Relaxed structures: amorphous Si63N37 at 2.482 g/cm³

A learned potential made each cell by melting and quenching, and DFT then relaxed it at 0 K.

A cell of the glass, at a fixed density (N36Si62), relaxed in r2SCAN+rVV10:
98
Lattice="11.4531 0 0 0 11.4531 0 0 0 11.4531" pbc="T T T"
N 0 9.001 0.194
Si 11.143 5.685 0.303
N 1.262 6.452 0.302
N 8.589 9.03 0.323
Si 4.209 1.047 0.633
N 8.551 4.273 0.648
Si 2.706 5.561 0.624
N 4.161 6.544 0.642
N 5.715 0.176 0.813
N 2.905 11.364 0.816
N 7.054 6.606 0.87
Si 7.151 1.207 1.001
Si 5.604 5.637 0.953
N 9.925 6.731 0.995
N 0.1 0.105 1.065
N 8.654 0.274 1.063
Si 10.029 8.461 1.139
N 4.186 2.594 1.348
N 11.222 4.249 1.315
Si 9.753 3.295 1.48
Si 8.488 5.833 1.455
Si 10.146 0.976 1.689
Si 1.625 11.381 2.007
N 2.537 4.652 2.091
Si 1.02 3.913 2.516
N 5.277 4.844 2.456
Si 3.939 3.716 2.628
N 9.852 8.984 2.826
N 8.988 3.191 3.07
Si 7.395 2.433 3.248
Si 1.439 1.795 3.416
Si 6.333 4.643 3.824
Si 8.387 5.77 3.777
Si 1.408 9.435 3.809
Si 8.969 8.028 4.061
Si 10.596 10.089 4.059
Si 10.804 1.036 4.17
Si 0.129 4.906 4.428
Si 1.088 7.053 4.41
Si 9.495 3.865 4.629
Si 6.577 8.316 4.58
Si 3.24 2.578 4.833
Si 5.368 6.268 5.243
Si 7.64 1.022 5.266
Si 3.014 6.297 5.643
Si 10.637 7.64 5.735
Si 8.932 10.457 5.866
Si 2.453 9.968 5.956
Si 3.678 0.54 6.245
Si 0.518 4.162 6.639
Si 10.914 2.064 6.659
Si 2.83 4.15 6.69
Si 6.926 9.441 6.654
Si 5.951 0.23 6.756
Si 8.618 2.313 6.95
N 1.133 10.444 7.006
Si 9.195 6.273 7.086
Si 11.225 9.348 7.241
Si 2.932 7.962 7.272
N 9.862 10.429 7.385
Si 5.939 5.937 7.486
Si 7.749 4.393 7.69
N 3.013 0.802 7.93
Si 7.505 7.605 8.033
N 11.417 1.136 8.142
Si 1.407 0.154 8.276
N 5.852 1.045 8.36
N 8.58 1.255 8.432
Si 9.952 0.242 8.576
Si 0.918 7.783 8.584
Si 0.369 5.52 8.693
Si 4.189 6.751 8.816
Si 4.304 0.844 9.109
Si 2.674 4.93 9.132
Si 7.232 1.046 9.444
N 8.086 4.466 9.423
Si 9.09 5.908 9.414
N 8.009 7.3 9.732
N 1.415 10.902 9.934
N 4.336 10.761 9.973
N 10.667 5.534 10.085
N 7.264 10.904 10.175
N 10.047 11.012 10.177
N 4.187 1.842 10.471
N 2.988 4.381 10.792
Si 2.863 10.419 10.791
N 7.27 2.078 10.866
Si 7.41 3.796 10.856
Si 4.308 7.811 10.921
Si 1.261 7.998 10.939
Si 5.774 10.451 10.925
Si 0.041 10.66 11.013
N 2.837 8.739 11.126
N 5.795 8.739 11.145
Si 4.335 3.372 11.181
N 5.783 4.362 11.205
Si 7.356 7.928 11.218
Si 8.653 10.624 11.152

A cell of the glass, at a fixed density (N38Si64), relaxed in r2SCAN+rVV10:
102
Lattice="11.5944 0 0 0 11.5944 0 0 0 11.5944" pbc="T T T"
N 0.701 2.04 0.103
N 11.527 10.998 0.108
Si 10.994 4.934 0.155
Si 4.042 1.086 0.448
Si 1.25 0.451 0.463
Si 8.891 2.454 0.534
Si 0.073 9.366 0.717
N 8.797 10.895 0.742
N 7.509 5.529 0.851
Si 7.071 11.452 0.938
Si 1.925 7.94 0.978
Si 5.794 7.895 1.325
Si 0.572 3.192 1.466
Si 7.104 1.968 1.926
Si 5.371 3.423 1.893
N 1.709 0.294 2.144
N 10.88 9.477 2.313
Si 9.571 10.64 2.291
Si 10.228 2.174 2.378
Si 6.679 5.274 2.399
Si 6.7 9.731 2.491
Si 3.454 0.201 2.59
N 5.804 6.743 2.707
N 10.436 0.476 2.767
Si 2.378 3.4 3.243
N 8.274 10 3.274
Si 0.483 0.462 3.364
Si 2.468 7.658 3.366
N 9.511 3.044 3.642
Si 4.34 2.154 3.662
N 7.594 4.874 3.844
Si 7.832 3.092 3.947
N 5.689 9.233 3.867
Si 11.536 9.282 3.937
Si 3.967 9.734 3.926
N 0.864 7.885 4.039
Si 6.106 7.539 4.237
Si 2.353 5.382 4.367
N 7.856 7.562 4.482
N 0.752 10.759 4.511
Si 0.774 2.437 4.585
N 10.341 5.637 4.635
Si 10.533 3.837 4.748
Si 8.58 9.111 4.74
Si 8.563 6.006 4.829
Si 0.329 6.433 4.868
N 10.283 8.932 5.053
N 7.359 2.404 5.507
Si 5.724 1.826 5.781
N 0.794 1.635 6.131
Si 4.246 10.668 6.134
Si 1 11.488 6.089
N 9.856 3.365 6.245
N 5.824 0.092 6.255
N 8.419 9.896 6.313
N 8.32 5.76 6.511
Si 5.322 6.786 6.501
N 0.807 6.597 6.575
Si 10.171 9.575 6.65
N 2.74 11.483 6.623
Si 8.529 2.369 6.844
Si 1.973 5.252 6.813
N 11.151 10.969 7.011
Si 7.37 11.075 7.094
Si 9.353 4.635 7.276
Si 4.831 8.827 7.447
N 8.653 0.747 7.456
Si 0.985 2.257 7.727
Si 4.675 2.848 7.678
N 1.088 3.99 7.792
Si 7.246 6.322 7.777
Si 3.007 1.125 7.929
Si 4.068 5.245 7.869
Si 11.399 6.986 7.924
N 10.58 8.48 7.972
N 10.415 5.574 8.145
Si 10.233 0.271 8.22
N 8.426 3.483 8.17
N 11.311 1.578 8.765
Si 0.137 4.846 8.967
Si 6.496 9.771 8.955
Si 7.455 4.317 9.315
N 0.747 6.473 9.357
Si 7.814 7.89 9.499
N 9.852 10.698 9.524
Si 9.972 8.937 9.579
Si 4.24 9.263 9.586
Si 5.787 2.741 9.813
Si 3.627 11.47 9.809
N 11.224 3.946 10.274
Si 11.165 2.254 10.37
Si 4.504 5.774 10.394
Si 5.833 0.491 10.587
N 9.682 1.505 10.876
N 10.985 8.422 10.947
Si 0.378 6.945 11.005
Si 9.918 11.417 11.11
N 2.721 0.214 11.233
Si 6.72 6.615 11.268
Si 4.273 3.517 11.42
Si 3.921 7.873 11.427
Si 8.655 4.648 11.475

A cell of the glass, at a fixed density (N36Si62), relaxed in r2SCAN+rVV10:
98
Lattice="11.4531 0 0 0 11.4531 0 0 0 11.4531" pbc="T T T"
Si 2.506 11.212 0.437
N 2.061 4.494 0.456
Si 7.512 2.419 0.831
Si 9.484 3.98 0.807
Si 3.885 1.792 0.885
Si 1.786 6.12 1.017
Si 11.214 8.135 1.012
Si 5.659 6.954 1.116
Si 8.131 8.751 1.111
N 7.395 7.161 1.351
N 0.168 6.476 1.501
N 5.219 5.363 1.652
Si 10.932 1.076 1.821
Si 2.493 3.428 1.772
N 9.732 8.661 1.78
Si 1.609 9.493 1.847
Si 5.407 9.806 1.917
Si 8.263 5.735 1.957
Si 6.416 4.152 2.108
N 4.875 8.173 2.115
N 7.164 9.902 2.052
N 2.774 6.472 2.38
Si 8.704 1.44 2.598
Si 10.844 5.37 2.593
Si 3.48 0.571 2.713
Si 3.839 5.179 2.754
Si 3.273 8.08 2.838
Si 0.373 3.232 3.081
Si 0.223 10.735 3.249
N 4.63 10.779 3.176
Si 7.638 10.983 3.424
Si 10.115 8.901 3.505
Si 9.622 3.001 4.161
Si 8.562 5.265 4.348
Si 1.816 0.543 4.374
Si 5.762 4.162 4.422
N 4.421 5.388 4.398
Si 10.27 6.831 4.634
N 3.442 8.202 4.584
Si 5.608 11.287 4.583
Si 8.768 9.863 5.101
Si 1.253 2.643 5.223
N 7.048 5.042 5.197
Si 4.118 6.819 5.417
Si 5.225 2.087 5.5
Si 3.564 9.644 5.612
N 2.57 11.078 5.601
N 5.276 10.06 5.818
Si 10.617 2.003 6.119
N 5.612 7.344 6.21
N 7.89 8.805 6.208
N 10.449 7.443 6.272
Si 10.202 11.124 6.448
Si 3.206 2.972 6.489
Si 6.516 5.927 6.598
Si 6.235 8.904 6.737
N 3.094 6.417 6.776
N 0.102 10.093 7.042
Si 8.89 7.661 7.062
N 2.785 9.279 7.099
Si 1.748 10.682 7.125
Si 6.745 1.773 7.336
N 7.967 6.264 7.459
Si 11.194 8.446 7.534
Si 3.694 5.013 7.645
N 5.445 4.956 7.555
Si 2.663 7.773 7.798
Si 8.579 0.362 8.097
N 1.779 0.509 8.31
Si 10.006 2.306 8.375
N 1.042 7.717 8.43
N 9.678 8.401 8.411
Si 2.933 1.848 8.477
Si 6.356 3.809 8.544
N 6.34 9.155 8.584
Si 8.291 5.128 8.76
N 9.569 3.91 8.919
N 3.82 7.814 9.019
Si 5.251 1.827 9.185
Si 0.598 1.425 9.375
N 3.21 5.14 9.362
N 1.803 2.722 9.535
Si 7.508 10.179 9.6
Si 5.139 8.592 9.77
N 0.421 5.308 9.909
N 9.079 6.153 9.935
Si 0.771 7.031 9.993
Si 9.409 7.874 10.015
Si 1.867 4.316 10.164
Si 10.247 4.862 10.226
Si 3.657 6.624 10.214
Si 6.353 0.618 10.826
N 10.96 7.925 10.774
N 8.259 8.995 10.784
N 5.178 7.142 10.91
N 2.172 7.055 11.058
Si 4.687 10.459 11.238
Si 0.22 0.101 11.256

A cell of the glass, at a fixed density (N38Si64), relaxed in r2SCAN+rVV10:
102
Lattice="11.5944 0 0 0 11.5944 0 0 0 11.5944" pbc="T T T"
N 6.143 4.338 0.24
N 5.704 8.058 0.166
Si 7.465 8.224 0.197
N 7.984 6.577 0.423
Si 11.549 0.413 0.612
N 4.149 10.633 0.594
Si 4.986 3.065 0.854
N 3.448 4.004 1.163
Si 6.981 5.462 1.363
N 10.627 6.249 1.366
Si 0.818 6.296 1.426
Si 7.389 11.052 1.36
N 10.523 3.581 1.477
N 8.023 9.35 1.499
Si 4.896 7.728 1.718
Si 2.41 8.128 1.759
N 5.94 0.073 2.258
Si 10.8 2.04 2.254
N 5.769 6.334 2.342
Si 11.414 10.314 2.281
Si 4.528 10.684 2.27
Si 9.917 4.99 2.36
N 8.17 4.825 2.512
Si 9.455 9.068 2.607
Si 8.674 0.963 2.692
Si 5.833 1.736 2.72
Si 2.703 4.078 2.747
N 1.345 5.192 2.697
N 5.03 9.093 2.837
N 7.449 2.167 3.155
N 3.178 11.283 3.246
Si 2.023 9.886 3.323
N 2.136 2.537 3.553
Si 7.695 3.754 3.857
N 3.815 4.654 3.914
N 10.432 5.573 3.909
Si 5.192 5.717 3.857
N 4.716 1.917 4.034
Si 3.127 1.211 4.146
Si 0.475 2.703 4.19
Si 0.45 5.029 4.239
Si 10.017 7.29 4.229
Si 8.996 10.738 4.193
N 6.185 4.368 4.409
Si 5.358 8.731 4.501
Si 4.75 3.465 4.798
N 4.928 7.069 4.911
Si 2.388 9.036 5.54
Si 7.3 9.557 5.473
N 0.967 5.912 5.649
Si 0.42 7.632 5.624
Si 8.33 7.448 5.788
N 2.635 1.065 5.864
Si 8.79 3.487 5.988
Si 9.841 0.111 6.119
Si 10.818 2.247 6.188
Si 3.972 7.321 6.407
Si 6.107 11.383 6.368
N 4.326 3.335 6.461
Si 2.193 11.106 6.707
Si 7.911 1.343 6.955
Si 2.939 2.423 7.003
Si 8.486 5.637 7.125
N 3.385 5.83 7.131
Si 1.706 5.386 7.159
Si 11.56 11.073 7.544
N 1.735 3.678 7.559
Si 4.667 4.658 7.611
Si 11.483 7.747 7.901
Si 6.496 6.03 8.288
Si 5.272 8.059 8.27
N 0.789 6.283 8.409
Si 5.82 10.319 8.425
N 3.264 1.651 8.517
Si 11.242 1.542 8.552
Si 3.085 11.555 8.86
Si 8.801 0.659 8.996
Si 1.1 3.264 9.222
N 4.888 3.818 9.166
Si 0.054 9.646 9.352
N 4.638 11.093 9.505
Si 9.835 8.324 9.587
Si 3.862 2.608 9.81
Si 7.6 10.406 9.887
N 11.421 4.214 9.991
Si 0.264 5.882 10.016
N 2.453 3.516 10.292
Si 5.562 5.02 10.27
N 10.419 6.847 10.342
N 8.287 8.832 10.335
Si 4.419 7.697 10.512
Si 1.516 10.969 10.58
N 4.097 5.955 10.73
Si 9.932 1.498 10.766
Si 5.087 0.047 11.096
N 4.677 1.814 11.155
Si 10.26 3.77 11.28
Si 2.815 4.886 11.326
N 6.8 11.152 11.298
N 1.375 5.86 11.426
Si 3.001 9.444 11.512
Si 9.58 6.053 11.581

A cell of the glass, at a fixed density (N36Si62), relaxed in r2SCAN+rVV10:
98
Lattice="11.4531 0 0 0 11.4531 0 0 0 11.4531" pbc="T T T"
Si 0.28 0.33 0.07
Si 8.13 3.397 0.119
N 4.484 7.693 0.063
Si 5.442 9.182 0.144
N 1.971 0.272 0.238
N 1.985 6.261 0.201
Si 2.766 4.691 0.267
N 10.989 10.224 0.292
Si 5.319 6.292 0.749
N 1.87 3.265 0.761
N 8.273 11.309 0.793
Si 2.681 1.725 0.862
N 8.77 8.551 1.106
Si 10.563 4.963 1.187
Si 9.523 10.142 1.182
N 4.171 5.068 1.29
Si 0.663 6.815 1.257
N 11.272 1.437 1.4
N 5.731 0.859 1.548
Si 0.408 3.134 1.694
N 6.247 9.514 1.669
Si 6.888 11.124 1.902
N 6.524 6.815 1.984
Si 8.655 4.1 2.311
Si 7.377 8.318 2.263
N 3.064 1.425 2.545
Si 4.922 4.177 2.639
Si 4.776 1.813 2.711
N 9.97 10.613 2.753
Si 10.628 0.773 2.938
Si 6.905 5.416 3.06
N 0.887 3.08 3.369
N 7.388 11.249 3.515
Si 1.808 1.612 3.777
Si 1.131 6.816 3.76
N 8.157 8.72 3.821
Si 8.937 2.377 3.937
N 0.519 0.438 4.039
Si 8.801 10.354 3.96
Si 1.464 4.518 4.224
N 5.27 1.491 4.365
Si 6.936 1.023 4.618
Si 3.7 4.638 4.586
Si 8.629 7.744 5.233
N 2.533 1.875 5.286
Si 7.342 5.798 5.345
Si 3.079 6.812 5.369
N 9.589 11.055 5.373
Si 10.961 7.444 5.455
Si 11.225 0.237 5.64
Si 4.218 2.009 5.679
Si 9.87 3.071 6.005
N 4.403 3.73 5.953
Si 5.386 6.998 5.967
N 6.991 0.202 6.165
N 11.216 1.907 6.196
Si 1.372 2.494 6.512
Si 10.65 5.314 6.624
Si 1.439 4.774 6.734
Si 8.581 11.265 6.833
N 0.422 10.77 7.047
N 4.441 0.969 7.053
Si 4.917 4.874 7.205
Si 0.516 8.956 7.208
Si 5.73 11.286 7.298
Si 5.02 8.927 7.383
Si 8.576 8.986 7.549
Si 2.78 8.026 7.578
Si 8.776 2.02 7.849
N 1.801 1.664 7.903
Si 3.348 1.148 8.405
Si 1.047 0.237 8.457
N 7.154 2.321 8.531
Si 3.037 5.296 8.587
Si 6.075 3.658 8.838
Si 10.013 5.835 8.797
Si 6.704 8.332 8.834
Si 10.52 8.189 9.029
N 2.849 6.985 9.05
N 2.618 11.112 9.07
Si 6.647 0.812 9.385
Si 7.86 6.377 9.454
Si 10.164 1.845 9.741
N 0.001 0.664 9.8
Si 4.102 2.845 9.819
N 3.193 4.335 10.055
Si 10.163 4.122 10.466
N 6.799 8.961 10.508
Si 6.622 4.96 10.725
Si 2.878 7.49 10.744
Si 2.801 10.562 10.699
Si 8.29 8.179 10.932
N 2.015 9.006 10.889
Si 8.321 1.068 11.003
Si 0.282 8.741 11.199
N 4.468 10.549 11.169
Si 5.195 0.723 11.332
N 4.079 2.021 11.367

A cell of the glass, at a fixed density (N38Si64), relaxed in r2SCAN+rVV10:
102
Lattice="11.5944 0 0 0 11.5944 0 0 0 11.5944" pbc="T T T"
Si 5.501 11.25 0.173
Si 9.773 9.85 0.51
N 8.861 2.33 0.576
Si 5.757 7.556 0.63
Si 2.054 8.169 0.711
Si 8.015 3.882 0.832
N 10.437 11.485 0.848
Si 10.36 3.125 0.994
Si 0.353 0.725 1.232
Si 8.136 7.258 1.195
N 3.031 9.466 1.327
Si 3.047 3.579 1.438
N 2.64 6.681 1.418
N 4.5 4.522 1.522
Si 4.756 9.487 1.466
N 9.502 8.458 1.587
N 0.697 8.867 1.662
Si 5.11 1.402 1.831
N 9.457 4.342 1.799
Si 5.93 3.562 1.897
Si 4.314 6.232 1.909
N 11.499 2.268 1.954
N 3.418 1.98 2.114
N 11.436 6.327 2.105
N 1.416 0.032 2.444
N 1.792 4.279 2.414
Si 10.991 7.984 2.374
Si 1.478 5.967 2.507
Si 1.809 9.947 2.477
Si 10.291 5.308 2.91
Si 0.666 3.225 3.205
Si 7.606 6.135 3.312
Si 2.52 1.109 3.363
N 4.491 6.43 3.636
Si 5.476 9.511 3.738
N 9.246 6.304 3.807
Si 5.453 0.264 3.928
Si 6.752 3.928 4.033
N 11.175 4.295 4.006
N 1.748 6.572 4.144
N 11.115 8.232 4.112
N 2.082 9.462 4.136
N 3.671 0.186 4.31
N 1.568 2.265 4.306
Si 5.91 7.299 4.347
Si 1.122 8.12 4.729
Si 7.949 1.936 4.833
Si 3.232 6.023 4.797
Si 3.521 10.094 4.9
Si 9.84 7.403 4.998
Si 9.109 11.234 4.995
N 6.511 0.926 5.205
N 3.4 4.324 5.219
Si 2.134 3.217 5.699
Si 10.976 4.587 5.725
Si 8.213 9.021 5.652
Si 5.053 4.108 5.854
N 10.447 6.218 6.169
N 3.632 6.899 6.234
Si 9.423 2.989 6.437
N 10.049 11.373 6.443
N 0.917 4.216 6.52
Si 5.348 6.515 6.496
N 1.229 8.247 6.454
N 3.62 9.707 6.67
Si 5.978 0.647 6.876
N 2.637 2.07 6.9
Si 2.83 8.15 7.106
Si 10.668 1.204 7.275
Si 4.353 2.244 7.271
Si 9.745 9.819 7.252
Si 0.054 8.576 7.719
Si 4.944 10.214 7.769
Si 10.388 6.596 7.883
Si 1.37 1.53 8.053
Si 1.075 4.519 8.273
Si 8.427 3.714 8.443
Si 6.035 7.714 8.374
Si 7.057 1.825 8.682
N 11.152 5.252 8.735
N 1.183 2.965 9.043
Si 8.297 7.196 9.021
N 2.396 5.407 9.052
Si 9.372 1.509 9.213
Si 2.674 7.19 9.4
Si 4.85 2.357 9.526
Si 9.038 9.424 9.515
Si 4.146 0.003 9.828
Si 0.573 9.359 9.911
Si 1.717 0.016 9.998
Si 10.202 4.49 9.982
Si 3.56 4.503 10.147
Si 4.824 6.725 10.203
N 1.676 8.109 10.595
N 10.514 9.39 10.555
Si 1.119 2.851 10.763
Si 8.5 5.806 10.952
N 11.189 3.63 11.154
Si 7.749 10.63 11.159
N 1.096 1.158 11.258
Si 9.2 0.805 11.437
N 2.541 3.673 11.366
